Relaxed structures from a DFT study of interstitial H in amorphous In-Ga-Zn oxide (In:Ga:Zn = 4:2:3)

They can include metastable forms and reference structures, such as a clean host or a free molecule. Learned potentials proposed many of the starting structures, and made any amorphous part.

A periodic cell (Ga16HIn32O96Zn24, charge +1), relaxed in r2SCAN:
169
Lattice="12.8314 0 0 0 12.8314 0 0 0 12.8314" pbc="T T T"
O 11.672 1.574 0.009
O 4.793 2.727 0.13
Zn 7.321 9.471 0.231
In 6.746 1.808 0.322
O 5.497 10.36 0.334
O 0.728 12.293 0.306
O 12.407 4.492 0.409
O 2.436 9.429 0.449
O 9.586 12.555 0.456
Zn 0.569 1.395 0.699
O 8.65 2.728 0.73
Zn 4.299 8.896 0.667
O 6.323 5.63 0.756
Zn 8.396 6.149 0.789
O 1.981 6.54 1.035
In 1.743 4.405 1.091
In 3.747 1.083 1.245
O 2.019 2.345 1.173
O 7.86 7.925 1.215
O 11.799 7.147 1.427
O 5.832 0.446 1.545
Zn 5.238 4.157 1.473
In 10.285 1.593 1.589
Zn 11.402 9.116 1.607
In 1.666 10.96 1.663
O 7.712 10.64 1.814
O 9.131 5.08 2.222
O 3.546 11.76 2.205
In 11.344 5.041 2.293
Zn 6.443 7.003 2.313
O 4.721 7.833 2.266
In 5.747 11.279 2.294
Zn 3.475 6.393 2.408
In 9.399 11.625 2.395
O 11.263 12.695 2.417
O 6.513 3.061 2.455
O 3.592 4.487 2.474
O 0.389 9.453 2.549
Ga 8.3 3.371 2.737
In 0.771 7.352 2.712
O 11.166 3.032 2.868
Zn 8.146 8.93 2.937
O 0.597 5.176 2.996
O 10.065 9.634 2.979
O 8.856 1.568 3.288
O 3.934 1.485 3.363
Zn 5.921 1.415 3.508
O 1.136 11.932 3.501
O 7.717 7.127 3.837
O 6.143 9.633 3.752
O 2.602 7.344 3.943
Ga 12.308 12.629 3.873
Zn 3.527 3.231 4.048
O 10.867 6.252 3.996
Ga 9.068 5.907 4.129
O 5.587 12.321 4.207
In 4.393 8.558 4.255
In 3.394 12.383 4.261
O 1.67 2.788 4.43
O 8.65 11.745 4.371
O 8.792 4.064 4.469
Ga 0.747 4.335 4.61
In 0.652 10.068 4.64
O 2.986 10.159 4.796
In 10.561 2.69 4.892
O 0.16 7.914 4.863
Zn 9.992 10.148 4.969
O 11.66 11.255 5.007
Ga 8.28 0.638 5.104
O 12.325 1.146 5.127
O 6.909 1.991 5.242
O 5.354 6.997 5.229
In 6.78 10.889 5.357
O 12.02 4.038 5.543
Ga 1.213 1.58 5.725
O 2.168 0.049 5.879
O 4.28 3.493 5.903
Zn 5.071 5.264 5.919
In 11.303 7.022 5.894
O 9.814 1.086 6.02
O 1.684 5.155 6.007
In 1.803 7.193 5.98
O 8.252 9.387 5.991
Zn 7.75 3.59 6.055
O 9.173 6.597 6.062
In 7.19 7.442 6.146
Zn 11.228 12.649 6.461
O 11.036 9.008 6.641
O 5.163 10.378 6.585
O 7.389 12.551 6.583
Zn 5.614 1.956 6.697
O 6.878 5.174 6.734
Ga 3.32 9.984 6.655
O 1.053 10.226 6.716
O 3.394 8.144 6.864
O 9.497 3.514 7.035
O 4.427 0.648 7.387
O 1.272 2.451 7.38
In 2.856 4.029 7.487
In 12.469 3.951 7.565
Zn 9.403 5.388 7.552
Zn 9.378 9.452 7.617
Zn 1.655 12.031 7.584
O 11.4 5.825 7.717
O 0.579 7.685 7.743
Ga 12.587 9.318 7.658
O 4.35 5.503 7.868
O 10.085 11.489 7.853
O 12.564 12.655 7.944
Ga 8.393 12.225 8.081
O 6.148 7.779 8.213
Ga 4.34 7.311 8.287
O 3.152 10.886 8.257
In 5.262 11.652 8.261
O 6.412 2.688 8.452
O 11.686 2.409 8.718
In 9.584 2.521 8.797
O 1.258 4.809 8.774
In 6.311 4.771 8.777
O 7.229 10.998 8.763
Ga 3.741 1.289 8.974
O 8.395 0.86 9.214
Ga 0.322 1.293 9.167
O 8.413 5.087 9.19
Ga 11.483 11.704 9.236
O 2.099 0.446 9.263
In 0.024 6.452 9.276
O 8.97 8.574 9.258
O 3.549 3.056 9.439
O 12.042 9.884 9.365
O 3.245 7.695 9.717
In 6.886 9.151 9.774
Zn 3.233 9.62 9.816
O 5.163 0.443 9.878
Ga 6.764 1.512 9.954
O 5.068 10.319 10.16
Zn 1.863 3.783 10.333
In 8.95 6.629 10.422
O 12.577 12.665 10.513
O 5.43 5.165 10.638
O 11.863 5.178 10.594
O 10.212 11.639 10.654
O 0.745 2.313 10.754
O 9.938 2.771 10.832
In 10.03 9.544 10.936
O 1.858 10.334 10.971
O 0.639 7.46 11.137
O 7.157 7.493 11.147
O 7.066 2.874 11.239
Zn 0.189 9.408 11.178
In 1.771 12.394 11.201
Zn 4.396 3.709 11.342
O 10.55 7.606 11.302
In 11.855 3.255 11.46
O 8.067 10.152 11.463
In 5.239 11.822 11.639
O 6.944 0.258 11.656
In 2.611 6.85 11.673
Zn 8.534 12.073 11.661
Ga 8.664 3.577 11.836
O 2.617 4.717 11.851
Ga 5.889 6.409 11.909
O 9.126 5.305 12.091
O 3.504 12.82 12.247
In 11.948 6.422 12.299
O 4.446 7.438 12.282
H 2.329 9.812 12.356
In 11.498 12.208 12.377
O 11.615 9.994 12.548

A periodic cell (Ga16HIn32O96Zn24, charge +1), relaxed in HSE06:
169
Lattice="12.8314 0 0 0 12.8314 0 0 0 12.8314" pbc="T T T"
O 11.668 1.574 0.014
O 4.808 2.729 0.121
Zn 7.31 9.474 0.238
In 6.747 1.8 0.309
O 5.486 10.365 0.34
O 0.73 12.287 0.312
O 12.4 4.51 0.414
O 2.432 9.453 0.469
O 9.609 12.542 0.46
Zn 0.572 1.388 0.694
O 8.648 2.708 0.708
Zn 4.288 8.894 0.663
O 6.31 5.645 0.759
Zn 8.379 6.132 0.807
O 1.962 6.532 1.031
O 2.023 2.357 1.145
In 1.745 4.41 1.085
In 3.753 1.098 1.238
O 7.855 7.924 1.222
O 11.804 7.143 1.427
O 5.825 0.452 1.533
Zn 5.248 4.151 1.47
In 10.28 1.586 1.582
Zn 11.41 9.112 1.613
In 1.664 10.964 1.679
O 7.705 10.655 1.814
O 9.137 5.066 2.229
O 3.535 11.771 2.212
In 11.346 5.043 2.298
Zn 6.437 7.014 2.317
O 4.714 7.837 2.273
In 5.747 11.29 2.289
Zn 3.455 6.405 2.399
In 9.393 11.625 2.393
O 11.243 12.7 2.439
O 6.527 3.066 2.457
O 3.595 4.499 2.458
O 0.395 9.439 2.56
Ga 8.309 3.364 2.743
In 0.77 7.347 2.714
O 11.158 3.034 2.845
Zn 8.145 8.932 2.931
O 0.588 5.183 2.998
O 10.058 9.646 2.97
O 8.861 1.571 3.273
O 3.939 1.485 3.351
Zn 5.926 1.419 3.501
O 1.119 11.903 3.508
O 7.724 7.115 3.839
O 6.134 9.646 3.753
O 2.593 7.356 3.943
Ga 12.299 12.607 3.881
Zn 3.523 3.234 4.03
O 10.866 6.236 4.007
Ga 9.069 5.895 4.142
In 4.394 8.559 4.247
O 5.586 12.318 4.196
In 3.409 12.381 4.253
O 1.667 2.797 4.4
O 8.642 11.753 4.357
O 8.813 4.051 4.477
Ga 0.752 4.341 4.609
In 0.652 10.055 4.643
O 3 10.151 4.798
In 10.582 2.678 4.855
O 0.158 7.909 4.876
Zn 9.976 10.163 4.962
O 11.657 11.242 5.018
Ga 8.289 0.637 5.109
O 12.346 1.128 5.121
O 5.36 7.025 5.243
O 6.915 1.98 5.25
In 6.775 10.892 5.354
O 12.033 4.001 5.537
Ga 1.232 1.587 5.698
O 2.191 0.059 5.858
O 4.274 3.51 5.891
Zn 5.08 5.279 5.928
In 11.297 7.014 5.894
O 9.837 1.099 5.987
O 1.691 5.17 5.993
In 1.801 7.199 5.98
O 8.25 9.389 5.993
Zn 7.77 3.582 6.066
O 9.173 6.591 6.07
In 7.198 7.44 6.143
Zn 11.242 12.657 6.469
Ga 3.337 9.982 6.65
O 5.166 10.408 6.591
O 7.419 12.534 6.572
Zn 5.593 1.975 6.695
O 6.877 5.17 6.729
O 11.042 8.981 6.656
O 1.049 10.217 6.705
O 3.383 8.145 6.871
O 9.48 3.508 7.086
O 1.31 2.477 7.331
O 4.431 0.65 7.41
In 12.488 3.921 7.548
In 2.859 4.038 7.472
Zn 9.419 5.384 7.573
Zn 9.388 9.437 7.618
Zn 1.658 12.036 7.564
O 11.426 5.799 7.693
Ga 12.597 9.302 7.653
O 0.588 7.675 7.756
O 4.353 5.506 7.872
O 10.083 11.493 7.862
O 12.569 12.634 7.964
Ga 8.387 12.213 8.085
O 6.144 7.809 8.206
O 3.146 10.884 8.247
Ga 4.347 7.314 8.281
In 5.245 11.659 8.272
O 6.391 2.701 8.453
O 11.709 2.368 8.673
In 9.628 2.471 8.796
O 1.252 4.796 8.756
In 6.321 4.777 8.772
O 7.206 11.016 8.772
Ga 3.734 1.292 8.985
O 8.387 0.864 9.198
Ga 0.303 1.256 9.219
O 8.38 5.183 9.186
Ga 11.484 11.677 9.239
O 2.092 0.452 9.289
In 0.025 6.426 9.261
O 8.966 8.599 9.28
O 3.537 3.057 9.437
O 12.053 9.873 9.357
O 3.272 7.697 9.723
In 6.883 9.169 9.769
Zn 3.239 9.623 9.816
O 5.161 0.455 9.887
Ga 6.757 1.518 9.936
O 5.068 10.341 10.168
Zn 1.852 3.769 10.317
In 8.907 6.664 10.459
O 12.589 12.641 10.526
O 5.453 5.161 10.641
O 11.888 5.19 10.612
O 10.225 11.628 10.66
O 0.706 2.328 10.76
O 9.959 2.814 10.809
In 10.022 9.545 10.958
O 1.866 10.323 10.983
O 0.641 7.45 11.123
O 7.079 2.85 11.229
O 7.118 7.53 11.158
Zn 0.19 9.401 11.162
In 1.783 12.367 11.213
Zn 4.39 3.716 11.33
O 10.52 7.608 11.337
In 11.852 3.28 11.496
O 8.074 10.15 11.476
In 2.604 6.833 11.65
In 5.241 11.829 11.648
O 6.942 0.246 11.662
Zn 8.535 12.065 11.681
Ga 8.662 3.57 11.823
O 2.603 4.717 11.836
Ga 5.873 6.416 11.91
O 9.073 5.304 12.085
In 11.955 6.443 12.297
O 4.414 7.414 12.301
O 3.505 12.818 12.251
H 2.315 9.812 12.376
In 11.506 12.201 12.379
O 11.618 9.996 12.541

A periodic cell (Ga16In32O96Zn24), relaxed in r2SCAN:
168
Lattice="12.8314 0 0 0 12.8314 0 0 0 12.8314" pbc="T T T"
O 4.803 2.699 0.125
Zn 7.302 9.446 0.184
In 6.755 1.764 0.313
O 5.45 10.309 0.308
O 0.738 12.295 0.276
O 12.397 4.486 0.413
O 2.187 9.348 0.436
O 9.593 12.543 0.456
Zn 0.593 1.408 0.587
Zn 4.069 8.966 0.592
O 8.648 2.707 0.719
O 6.299 5.629 0.761
Zn 8.377 6.143 0.798
O 1.986 6.504 1.044
In 1.744 4.391 1.108
In 3.739 1.058 1.222
O 2.022 2.336 1.165
O 7.841 7.919 1.208
O 11.808 7.141 1.448
O 5.818 0.414 1.527
Zn 5.239 4.133 1.464
In 10.294 1.581 1.586
In 1.652 10.927 1.646
Zn 11.372 9.109 1.651
O 7.697 10.641 1.766
O 9.122 5.066 2.213
O 4.677 7.895 2.224
O 3.539 11.732 2.182
In 11.344 5.043 2.3
Zn 6.392 7.042 2.279
In 5.729 11.241 2.265
O 6.512 3.034 2.442
Zn 3.493 6.402 2.387
In 9.383 11.617 2.386
O 11.256 12.687 2.422
O 3.606 4.49 2.48
O 0.336 9.455 2.61
Ga 8.298 3.352 2.727
In 0.796 7.366 2.7
O 11.141 3.034 2.876
Zn 8.111 8.93 2.928
O 0.593 5.176 3.003
O 10.022 9.624 2.998
O 3.924 1.474 3.342
O 8.832 1.543 3.261
Zn 5.912 1.388 3.491
O 1.144 11.935 3.485
O 6.163 9.622 3.741
O 7.683 7.112 3.82
O 2.61 7.333 3.947
Ga 12.32 12.643 3.865
Zn 3.538 3.224 4.043
O 10.839 6.245 3.99
Ga 9.04 5.903 4.118
In 4.39 8.562 4.23
O 5.569 12.301 4.183
In 3.37 12.375 4.238
O 1.678 2.8 4.43
O 8.641 11.746 4.362
O 8.783 4.053 4.459
Ga 0.763 4.351 4.621
In 0.631 10.069 4.654
O 2.989 10.157 4.792
In 10.573 2.718 4.91
O 0.163 7.888 4.868
Zn 10 10.132 4.974
O 11.658 11.278 4.999
Ga 8.281 0.648 5.076
O 12.332 1.165 5.118
O 6.901 1.996 5.223
O 5.345 7.018 5.239
In 6.787 10.895 5.342
O 12.033 4.065 5.557
Ga 1.218 1.593 5.73
O 2.166 0.057 5.874
O 4.288 3.502 5.895
Zn 5.072 5.277 5.911
In 11.297 7.01 5.883
O 9.811 1.102 5.997
Zn 7.744 3.593 6.049
O 1.696 5.167 6.019
In 1.803 7.207 5.991
O 8.244 9.396 6.007
O 9.159 6.592 6.052
In 7.188 7.461 6.149
Zn 11.224 12.661 6.452
O 11.024 9.014 6.561
Ga 3.344 9.989 6.644
O 5.189 10.361 6.576
O 7.376 12.569 6.564
Zn 5.619 1.958 6.689
O 6.874 5.175 6.729
O 1.037 10.23 6.716
O 3.392 8.152 6.88
O 9.497 3.53 7.024
O 4.435 0.654 7.384
O 1.286 2.492 7.367
In 2.868 4.041 7.49
In 12.491 3.991 7.585
Zn 9.403 5.405 7.558
Ga 12.553 9.331 7.649
Zn 9.415 9.467 7.621
Zn 1.649 12.028 7.59
O 11.397 5.847 7.729
O 0.561 7.702 7.741
O 10.068 11.531 7.824
O 4.363 5.512 7.868
O 12.566 12.677 7.931
Ga 8.383 12.245 8.057
O 6.165 7.786 8.21
O 3.176 10.908 8.223
Ga 4.358 7.323 8.29
In 5.262 11.647 8.252
O 6.413 2.692 8.446
O 11.697 2.437 8.718
In 9.592 2.535 8.785
In 6.313 4.776 8.775
O 1.275 4.85 8.791
O 7.232 11.026 8.774
Ga 3.74 1.291 8.968
O 8.398 0.877 9.194
Ga 0.307 1.294 9.198
O 8.41 5.095 9.19
O 8.994 8.543 9.238
Ga 11.49 11.71 9.223
O 2.092 0.472 9.255
In 0.039 6.507 9.309
O 11.844 9.876 9.254
O 3.558 3.061 9.435
O 3.268 7.684 9.722
In 6.932 9.164 9.773
Zn 3.203 9.62 9.825
O 5.164 0.445 9.874
Ga 6.766 1.499 9.941
O 5.07 10.304 10.141
Zn 1.87 3.789 10.33
In 8.935 6.639 10.436
O 12.558 12.713 10.495
O 5.433 5.161 10.646
O 11.861 5.199 10.589
O 1.671 10.368 10.639
O 10.24 11.631 10.675
O 0.737 2.343 10.772
O 9.928 2.787 10.819
In 10.205 9.519 10.866
O 7.135 7.494 11.143
O 7.053 2.845 11.238
O 0.676 7.429 11.21
In 1.77 12.321 11.161
Zn 4.414 3.686 11.34
O 10.516 7.58 11.373
O 8.161 10.082 11.449
In 11.838 3.275 11.455
O 6.961 0.213 11.646
In 5.231 11.801 11.628
In 2.64 6.8 11.656
Zn 8.543 12 11.669
Ga 8.644 3.564 11.833
O 2.642 4.681 11.864
Ga 5.873 6.419 11.916
Zn 0.685 9.355 11.92
O 9.075 5.293 12.09
O 3.495 12.805 12.218
In 11.958 6.423 12.315
O 4.433 7.441 12.31
In 11.512 12.188 12.378
O 11.697 9.975 12.643
O 11.661 1.579 12.825

A periodic cell (Ga16In32O96Zn24), relaxed in HSE06:
168
Lattice="12.8314 0 0 0 12.8314 0 0 0 12.8314" pbc="T T T"
O 11.66 1.579 0.005
O 4.819 2.702 0.115
Zn 7.296 9.447 0.189
In 6.757 1.756 0.295
O 5.441 10.319 0.312
O 0.737 12.286 0.285
O 12.39 4.5 0.423
O 2.185 9.365 0.452
O 9.616 12.528 0.462
Zn 0.59 1.389 0.611
Zn 4.066 8.963 0.59
O 8.645 2.689 0.698
O 6.288 5.641 0.761
Zn 8.358 6.122 0.815
O 1.964 6.495 1.047
O 2.025 2.346 1.139
In 1.744 4.394 1.103
In 3.746 1.074 1.214
O 7.839 7.917 1.214
O 11.808 7.133 1.446
O 5.812 0.423 1.515
Zn 5.248 4.128 1.462
In 10.286 1.573 1.581
Zn 11.382 9.103 1.656
In 1.654 10.924 1.66
O 7.691 10.654 1.765
O 9.126 5.05 2.222
O 4.67 7.892 2.232
O 3.531 11.739 2.187
In 11.342 5.043 2.307
Zn 6.389 7.05 2.279
In 5.731 11.254 2.259
O 6.522 3.043 2.448
Zn 3.469 6.411 2.383
In 9.379 11.614 2.385
O 11.238 12.695 2.444
O 3.609 4.498 2.464
O 0.344 9.435 2.625
Ga 8.303 3.346 2.737
In 0.788 7.355 2.71
O 11.133 3.033 2.858
Zn 8.111 8.931 2.921
O 0.583 5.179 3.009
O 10.018 9.633 2.99
O 8.831 1.546 3.248
O 3.926 1.472 3.329
Zn 5.917 1.393 3.483
O 1.129 11.905 3.49
O 6.152 9.635 3.738
O 7.688 7.101 3.822
Ga 12.313 12.621 3.872
Zn 3.533 3.225 4.026
O 10.836 6.229 4.002
O 2.599 7.345 3.951
Ga 9.039 5.892 4.131
In 4.391 8.561 4.219
O 5.568 12.299 4.17
In 3.383 12.372 4.226
O 8.633 11.753 4.347
O 1.675 2.809 4.407
O 8.803 4.042 4.469
Ga 0.767 4.356 4.624
In 0.628 10.056 4.657
O 3.006 10.15 4.797
In 10.593 2.708 4.878
O 0.157 7.879 4.885
Zn 9.99 10.139 4.969
O 11.655 11.267 5.008
Ga 8.289 0.649 5.078
O 12.353 1.147 5.113
O 6.906 1.986 5.233
O 5.349 7.045 5.253
In 6.784 10.899 5.334
O 12.044 4.031 5.555
Ga 1.236 1.599 5.707
O 2.189 0.067 5.853
O 4.28 3.518 5.886
Zn 5.081 5.291 5.922
In 11.288 7.002 5.884
O 9.831 1.116 5.966
O 1.704 5.184 6.006
In 1.798 7.217 5.997
O 8.238 9.397 6.004
Zn 7.763 3.585 6.062
O 9.156 6.587 6.059
In 7.193 7.461 6.148
Zn 11.236 12.668 6.46
O 11.02 8.992 6.568
Ga 3.373 9.984 6.636
O 5.201 10.39 6.583
O 7.405 12.554 6.55
Zn 5.596 1.979 6.685
O 6.874 5.171 6.725
O 1.02 10.222 6.705
O 3.38 8.153 6.891
O 9.481 3.523 7.074
O 1.318 2.514 7.326
O 4.441 0.656 7.406
In 2.87 4.053 7.476
In 12.507 3.968 7.572
Zn 9.414 5.401 7.579
Ga 12.55 9.318 7.645
Zn 9.417 9.457 7.62
Zn 1.651 12.026 7.566
O 11.419 5.824 7.71
O 0.562 7.697 7.758
O 10.067 11.542 7.833
O 4.365 5.514 7.873
O 12.572 12.658 7.948
Ga 8.378 12.237 8.059
O 6.16 7.812 8.205
O 3.173 10.906 8.206
Ga 4.364 7.325 8.287
In 5.25 11.655 8.263
O 6.391 2.709 8.444
O 11.718 2.398 8.67
In 9.637 2.488 8.786
O 1.269 4.843 8.771
In 6.322 4.784 8.772
O 7.214 11.044 8.781
Ga 3.733 1.295 8.979
O 8.39 0.885 9.176
Ga 0.296 1.265 9.231
O 8.377 5.184 9.189
O 11.837 9.866 9.245
Ga 11.492 11.691 9.228
O 2.088 0.477 9.274
In 0.038 6.487 9.3
O 8.982 8.567 9.253
O 3.543 3.063 9.43
O 3.293 7.687 9.73
In 6.926 9.184 9.769
Zn 3.204 9.623 9.815
O 5.164 0.462 9.885
Ga 6.76 1.513 9.919
O 5.068 10.329 10.145
Zn 1.857 3.782 10.312
In 8.893 6.674 10.468
O 12.565 12.694 10.51
O 5.454 5.157 10.648
O 11.904 5.2 10.61
O 1.688 10.372 10.655
O 10.253 11.621 10.683
O 0.705 2.354 10.766
O 9.953 2.832 10.798
In 10.202 9.517 10.871
O 7.072 2.824 11.227
O 0.682 7.423 11.205
O 7.098 7.529 11.154
In 1.778 12.312 11.174
Zn 4.404 3.697 11.33
O 10.511 7.577 11.367
In 11.843 3.29 11.494
O 8.17 10.076 11.456
In 2.632 6.788 11.64
In 5.231 11.81 11.635
O 6.959 0.196 11.655
Zn 8.545 11.987 11.689
Ga 8.648 3.561 11.821
O 2.627 4.684 11.849
Ga 5.858 6.425 11.917
Zn 0.697 9.352 11.926
O 9.033 5.297 12.083
O 3.495 12.806 12.223
In 11.964 6.437 12.313
O 4.403 7.416 12.328
In 11.518 12.177 12.38
O 11.7 9.975 12.644

A periodic cell (Ga16HIn32O96Zn24, charge +1), relaxed in r2SCAN:
169
Lattice="12.8314 0 0 0 12.8314 0 0 0 12.8314" pbc="T T T"
O 11.653 1.575 0.008
O 4.804 2.706 0.115
Zn 7.306 9.429 0.187
In 6.749 1.764 0.297
O 5.449 10.292 0.305
O 0.734 12.299 0.286
O 12.396 4.485 0.421
O 2.181 9.352 0.409
O 9.574 12.544 0.459
Zn 0.576 1.409 0.62
Zn 4.059 8.957 0.596
O 8.637 2.7 0.713
O 6.302 5.623 0.758
Zn 8.383 6.134 0.786
O 1.984 6.511 1.047
In 1.742 4.395 1.108
In 3.735 1.066 1.184
O 2.021 2.338 1.152
O 7.847 7.907 1.206
O 5.804 0.395 1.482
Zn 5.238 4.135 1.462
O 11.806 7.141 1.451
In 10.281 1.578 1.595
Zn 11.36 9.103 1.644
In 1.628 10.912 1.64
O 7.697 10.626 1.766
O 3.522 11.726 2.115
O 9.122 5.058 2.207
O 4.674 7.889 2.219
In 11.342 5.031 2.304
Zn 6.391 7.037 2.27
In 5.732 11.233 2.25
O 6.5 3.021 2.435
Zn 3.487 6.4 2.391
In 9.376 11.614 2.389
O 11.258 12.681 2.421
O 3.605 4.489 2.476
O 0.328 9.461 2.607
Ga 8.285 3.349 2.719
In 0.788 7.363 2.697
O 11.149 3.019 2.888
Zn 8.118 8.919 2.923
O 0.594 5.173 3.003
O 10.022 9.623 3
O 3.911 1.463 3.317
O 8.813 1.54 3.253
Zn 5.901 1.381 3.474
O 1.161 11.942 3.523
O 6.145 9.628 3.741
O 7.678 7.113 3.818
O 2.602 7.339 3.948
Ga 12.314 12.636 3.868
Zn 3.535 3.217 4.019
O 10.839 6.238 3.991
Ga 9.038 5.904 4.105
In 4.382 8.561 4.221
In 3.345 12.348 4.154
O 5.551 12.303 4.159
O 1.681 2.793 4.426
O 8.781 4.054 4.446
O 8.626 11.751 4.363
Ga 0.767 4.348 4.617
In 0.606 10.047 4.652
O 2.978 10.168 4.782
In 10.567 2.726 4.917
O 0.158 7.888 4.868
Zn 9.989 10.128 4.975
O 11.65 11.269 4.995
Ga 8.269 0.656 5.072
O 12.368 1.126 5.153
O 6.891 2.004 5.216
O 5.341 7.029 5.245
In 6.782 10.904 5.328
O 12.044 4.048 5.558
Ga 1.229 1.606 5.74
O 4.277 3.512 5.888
Zn 5.066 5.291 5.91
In 11.288 7.012 5.881
O 2.347 0.145 5.955
O 9.815 1.094 5.972
Zn 7.753 3.61 6.029
O 1.694 5.168 6.019
O 9.151 6.589 6.048
In 1.802 7.207 5.993
O 8.236 9.403 6.005
In 7.189 7.467 6.14
Zn 11.215 12.653 6.453
O 11.016 9.015 6.56
Ga 3.329 10.003 6.632
O 5.168 10.418 6.565
O 7.345 12.579 6.569
H 3.533 0.577 6.726
Zn 5.623 2.098 6.68
O 6.864 5.164 6.735
O 1.027 10.245 6.716
O 3.388 8.171 6.877
O 9.495 3.525 7.008
O 4.319 0.791 7.35
O 1.312 2.499 7.373
In 2.863 4.063 7.502
Zn 9.404 5.401 7.549
In 12.501 3.999 7.584
Zn 9.403 9.465 7.623
Zn 1.583 11.982 7.64
O 11.396 5.849 7.726
O 0.56 7.71 7.739
Ga 12.539 9.33 7.651
O 10.068 11.538 7.819
O 4.361 5.519 7.866
O 12.56 12.679 7.939
Ga 8.381 12.249 8.043
O 6.16 7.8 8.204
O 3.179 10.938 8.214
Ga 4.355 7.332 8.287
In 5.289 11.555 8.306
O 6.342 2.686 8.453
O 11.699 2.437 8.694
In 9.602 2.556 8.787
In 6.316 4.781 8.783
O 1.273 4.863 8.792
O 7.272 10.993 8.774
Ga 3.704 1.311 9.079
O 8.396 0.895 9.161
Ga 0.286 1.299 9.218
O 8.423 5.062 9.187
O 9.007 8.523 9.237
Ga 11.47 11.712 9.23
O 2.077 0.467 9.261
In 0.03 6.517 9.311
O 11.838 9.882 9.256
O 3.548 3.078 9.477
O 5.182 0.394 9.748
O 3.261 7.689 9.715
In 6.955 9.13 9.785
Zn 3.188 9.615 9.828
Ga 6.776 1.491 9.926
O 5.073 10.282 10.146
Zn 1.839 3.817 10.347
In 8.962 6.613 10.431
O 12.544 12.717 10.502
O 5.435 5.166 10.644
O 11.869 5.195 10.593
O 1.654 10.374 10.615
O 10.224 11.631 10.679
O 0.727 2.35 10.772
O 9.936 2.767 10.821
In 10.201 9.515 10.871
O 7.16 7.468 11.143
O 7.058 2.839 11.217
O 0.674 7.433 11.206
In 1.75 12.314 11.177
Zn 4.401 3.713 11.351
O 10.525 7.577 11.372
In 11.832 3.278 11.477
O 8.152 10.078 11.452
O 6.934 0.214 11.598
In 5.23 11.776 11.64
In 2.639 6.814 11.662
Zn 8.526 11.997 11.67
Ga 8.649 3.553 11.826
O 2.634 4.696 11.871
Ga 5.879 6.418 11.917
Zn 0.671 9.354 11.901
O 3.514 0.022 12.139
O 9.097 5.277 12.088
In 11.963 6.422 12.32
O 4.442 7.45 12.296
In 11.495 12.192 12.384
O 11.692 9.981 12.641
